Relaxed crystal structures

SiO2 (Cm), relaxed in r2SCAN+rVV10:
{"group": "Cm", "cell": {"a": 10.213, "b": 15.086, "c": 8.876, "beta": 105.33}, "sites": [["Si", "4b", 0, 0.1014, 0], ["Si", "4b", 0.0296, 0.2577, 0.7951], ["Si", "4b", 0.099, 0.1004, 0.3603], ["Si", "4b", 0.2012, 0.3977, 0.0209], ["Si", "4b", 0.2335, 0.2473, 0.5865], ["Si", "4b", 0.2979, 0.399, 0.3772], ["O", "2a", 0.0373, 0, 0.9712], ["O", "2a", 0.1559, 0, 0.382], ["O", "2a", 0.6536, 0, 0.0072], ["O", "2a", 0.7531, 0, 0.3963], ["O", "4b", 0.0575, 0.1641, 0.8862], ["O", "4b", 0.0687, 0.1291, 0.1791], ["O", "4b", 0.0826, 0.338, 0.915], ["O", "4b", 0.1054, 0.2569, 0.6582], ["O", "4b", 0.2104, 0.166, 0.4642], ["O", "4b", 0.2313, 0.3655, 0.2005], ["O", "4b", 0.2464, 0.3386, 0.498], ["O", "4b", 0.3369, 0.3873, 0.9612], ["O", "4b", 0.3692, 0.2282, 0.7229], ["O", "4b", 0.4612, 0.3932, 0.4162]]}

Ba2GeSi3O10 (P21), relaxed in r2SCAN+rVV10:
{"group": "P2_1", "cell": {"a": 4.602, "b": 13.613, "c": 7.737, "beta": 90.17}, "sites": [["Ba", "2a", 0.0364, 0, 0.0017], ["Ba", "2a", 0.4596, 0.9147, 0.4979], ["Ge", "2a", 0.38, 0.6405, 0.2967], ["Si", "2a", 0.123, 0.278, 0.8052], ["Si", "2a", 0.1233, 0.2754, 0.204], ["Si", "2a", 0.3758, 0.6412, 0.706], ["O", "2a", 0.0041, 0.8706, 0.7077], ["O", "2a", 0.0181, 0.8725, 0.2783], ["O", "2a", 0.0658, 0.6763, 0.1835], ["O", "2a", 0.0881, 0.6789, 0.8109], ["O", "2a", 0.2259, 0.3002, 0.005], ["O", "2a", 0.2646, 0.6155, 0.509], ["O", "2a", 0.4126, 0.2377, 0.3088], ["O", "2a", 0.4134, 0.2488, 0.6936], ["O", "2a", 0.4877, 0.0356, 0.7905], ["O", "2a", 0.495, 0.0456, 0.2073]]}

NaLiGa2Si4O12 (C2), relaxed in r2SCAN+rVV10:
{"group": "C2", "cell": {"a": 9.513, "b": 8.615, "c": 5.259, "beta": 108.69}, "sites": [["Na", "2a", 0, -0.0025, 0], ["Li", "2b", 0, 0.5539, 0.5], ["Ga", "2a", 0, 0.3922, 0], ["Ga", "2b", 0, 0.1972, 0.5], ["Si", "4c", 0.2048, 0.7037, 0.0026], ["Si", "4c", 0.2059, 0.8867, 0.5053], ["O", "4c", 0.1122, 0.3786, 0.3897], ["O", "4c", 0.1137, 0.2153, 0.8889], ["O", "4c", 0.1343, 0.5352, 0.9223], ["O", "4c", 0.1406, 0.0579, 0.4393], ["O", "4c", 0.144, 0.8072, 0.7285], ["O", "4c", 0.1445, 0.7856, 0.2278]]}

Rb2HfSi3O9 (P63/m), relaxed in r2SCAN+rVV10:
{"group": "P6_3/m", "cell": {"a": 7.007, "c": 10.191}, "sites": [["Rb", "4f", "1/3", "2/3", 0.058], ["Hf", "2b", 0, 0, 0], ["Si", "6h", 0.3858, 0.1331, 0.25], ["O", "6h", 0.492, 0.4024, 0.25], ["O", "12i", 0.0294, 0.7742, 0.6163]]}
